Relaxed surfaces of CdCuAgSiTe4 (I-4)

Miller indices refer to the conventional cell with roughly a = 6.2 Å, c = 12.0 Å. A slab's termination, or an adsorbate's site, needn't be the most stable one. Unless it was free, the lattice is the bulk crystal's, which may come from another functional.

A (101) slab (3 Ag, 3 Cd, 3 Cu, 3 Si and 12 Te atoms), relaxed in r2SCAN+rVV10 with the first 10 atoms held:
24
Lattice="6.2751 0 0 -3.1375 6.7121 0 0 0 30.3432" pbc="T T F"
Te 1.351 1.718 12.049
Ag 0 6.402 12.747
Te -1.566 4.27 13.641
Cu 0 2.312 14.134
Te 4.924 0.254 14.817
Si 3.138 4.935 15.521
Te 1.566 3.007 16.03
Cd 3.138 0.846 16.908
Te -1.787 5.497 17.596
Ag 0 3.468 18.295
Te 1.023 0.315 7.795
Ag 3.12 1.794 8.32
Cu -0.349 5.766 9.021
Te -1.211 3.3 9.238
Si 0.013 1.172 9.967
Te 1.586 5.955 10.541
Cd 3.186 3.735 11.361
Te 4.703 1.317 19.144
Cu 3.224 6.166 19.756
Te 1.868 4.045 20.269
Si 3.155 1.969 21.081
Te 1.486 0.196 21.733
Cd -0.404 4.43 21.799
Te 4.461 2.475 23.103

A (110) slab (6 Ag, 6 Cd, 6 Cu, 6 Si and 24 Te atoms), relaxed in r2SCAN+rVV10:
48
Lattice="8.8743 0 0 0 11.8674 0 0 0 27.7115" pbc="T T F"
Te 6.248 1.759 7.244
Te 2.197 7.592 7.21
Cd 7.974 0.026 8.24
Cu 0.669 5.986 8.153
Te 4.125 10.553 9.041
Te 4.825 4.885 9.146
Te 0.092 3.946 9.297
Si 2.319 8.798 9.333
Si 6.544 3.066 9.366
Te 0.07 10.022 9.847
Ag 6.222 9.156 9.979
Ag 2.877 3.474 10.314
Cd 0.115 5.821 11.413
Te 6.702 1.556 11.454
Cu 4.29 5.689 11.512
Te 2.413 7.445 11.502
Cu 8.751 0.01 11.63
Cd 4.461 11.704 11.595
Te 2.059 1.38 11.829
Te 6.482 7.178 11.831
Te 4.234 4.324 13.693
Si 6.707 8.767 13.81
Ag 2.153 8.946 13.85
Te 8.667 10.403 13.77
Si 2.168 2.833 13.901
Ag 6.722 3.012 13.861
Te 0.207 4.469 13.942
Te 4.641 10.257 14.019
Te 2.393 1.245 15.881
Te 6.815 7.314 15.883
Cd 4.413 5.771 16.116
Cu 0.124 5.944 16.082
Te 6.462 1.512 16.21
Cu 4.584 11.623 16.199
Te 2.173 7.489 16.257
Cd 8.759 11.755 16.299
Ag 5.997 9.408 17.398
Ag 2.652 3.223 17.732
Te 8.805 4.089 17.864
Si 2.33 9 18.345
Si 6.555 2.864 18.378
Te 8.782 9.879 18.414
Te 4.049 10.818 18.565
Te 4.75 4.619 18.671
Cd 0.901 5.96 19.471
Cu 8.206 0.052 19.558
Te 6.678 1.658 20.501
Te 2.627 7.692 20.467

A (101) slab (6 Ag, 6 Cd, 6 Cu, 6 Si and 24 Te atoms), relaxed in r2SCAN+rVV10 with the first 22 atoms held:
48
Lattice="7.4092 0 0 -2.0947 11.3694 0 0 0 31.042" pbc="T T F"
Te 3.642 3.733 12.049
Te -1.11 9.418 12.049
Ag 1.047 2.974 12.747
Ag 3.705 8.659 12.747
Te -0.221 5.295 13.641
Te 2.436 10.98 13.641
Cu 4.752 4.706 14.134
Cu 0 10.39 14.134
Te 0.802 1.116 14.817
Te 3.46 6.801 14.817
Si 5.799 0.753 15.521
Si 1.047 6.437 15.521
Te 4.718 2.993 16.03
Te -0.034 8.677 16.03
Cd 2.095 2.484 16.908
Cd 4.752 8.169 16.908
Te 0.985 4.975 17.596
Te 3.642 10.66 17.596
Ag 5.799 4.216 18.295
Ag 1.047 9.901 18.295
Te 1.874 0.853 19.188
Te 4.531 6.537 19.188
Te 2.339 4.605 7.935
Te 5.253 9.824 7.945
Ag 2.974 2.117 8.356
Te 6.007 5.631 9.079
Cu 0.307 3.768 9.186
Cu 3.196 9.281 9.182
Te 1.368 11.071 9.24
Si -1.1 10.801 9.904
Si 3.684 5.236 9.969
Te -0.044 1.708 10.544
Te 2.528 7.399 10.64
Cd -0.185 6.888 11.229
Cd 4.696 1.234 11.266
Cu 6.893 0.16 19.715
Cu 2.122 5.851 19.724
Te 5.578 2.297 20.307
Te 0.711 7.961 20.298
Si 3.138 2.111 21.023
Si 5.728 7.571 21.13
Te 4.481 9.763 21.555
Cd -0.553 4.209 21.82
Te 2.221 4.328 21.774
Cd 1.659 9.851 21.988
Ag -1.1 11.181 22.741
Te 5.71 6.281 23.225
Te 3.316 0.879 23.287

A (001) slab (3 Ag, 3 Cd, 3 Cu, 3 Si and 12 Te atoms), relaxed in r2SCAN+rVV10 with the first 14 atoms held:
24
Lattice="6.2751 0 0 0 6.2751 0 0 0 32.201" pbc="T T F"
Te 4.709 1.351 11.634
Te 1.566 4.924 11.634
Cu 0 0 13.134
Cd 3.138 3.138 13.134
Te 1.351 1.566 14.634
Te 4.924 4.709 14.634
Ag 3.138 0 16.101
Si 0 3.138 16.101
Te 4.704 1.787 17.567
Te 1.571 4.489 17.567
Cd 0 0 19.067
Cu 3.138 3.138 19.067
Te 1.787 1.571 20.567
Te 4.489 4.704 20.567
Te 2.03 1.691 8.58
Te 4.245 4.584 8.58
Cd 0 0 8.993
Ag 0 3.138 10.074
Si 3.138 0 10.157
Si 3.138 0 22.07
Ag 0 3.138 22.18
Cu 0 0 23.49
Te 4.421 1.54 23.584
Te 1.854 4.735 23.584

A (102) slab (5 Ag, 5 Cd, 5 Cu, 5 Si and 20 Te atoms), relaxed in r2SCAN+rVV10 with the first 8 atoms held:
40
Lattice="6.2751 0 0 0 17.2726 0 0 0 23.3221" pbc="T T F"
Te 1.566 4.126 11.511
Cd 3.138 1.797 11.649
Si 3.138 6.115 11.649
Te 1.787 8.265 11.635
Cu 3.138 10.433 11.649
Ag 3.138 14.751 11.649
Te 1.351 16.897 11.639
Te 1.571 12.446 11.811
Te 1.054 4.183 6.857
Te 1.534 8.696 7.119
Te 1.739 12.753 7.182
Te 1.326 16.984 7.41
Cd 2.547 6.12 7.936
Ag 2.502 2.183 8.033
Si 2.739 10.631 7.95
Cu 2.609 14.936 8.034
Cu 0.353 3.925 9.263
Te 4.692 15.022 9.39
Te 4.914 1.947 9.463
Ag 0.034 8.159 9.489
Te 4.606 10.468 9.534
Cd 0.035 12.786 9.479
Si 6.231 17.056 9.463
Te 4.715 5.911 9.641
Te 4.733 10.387 13.658
Te 4.992 14.664 13.725
Ag 0.037 4.01 13.836
Te 4.455 6.076 13.809
Si 6.217 12.416 13.798
Cu 0.084 16.839 13.871
Te 4.728 1.59 13.99
Cd 0.245 8.118 14.061
Cd 2.667 14.55 15.163
Si 2.657 1.707 15.34
Cu 2.503 5.936 15.408
Ag 2.633 10.015 15.407
Te 1.189 12.369 15.966
Te 1.474 16.928 16.053
Te 1.6 3.723 16.171
Te 1.412 7.876 16.51
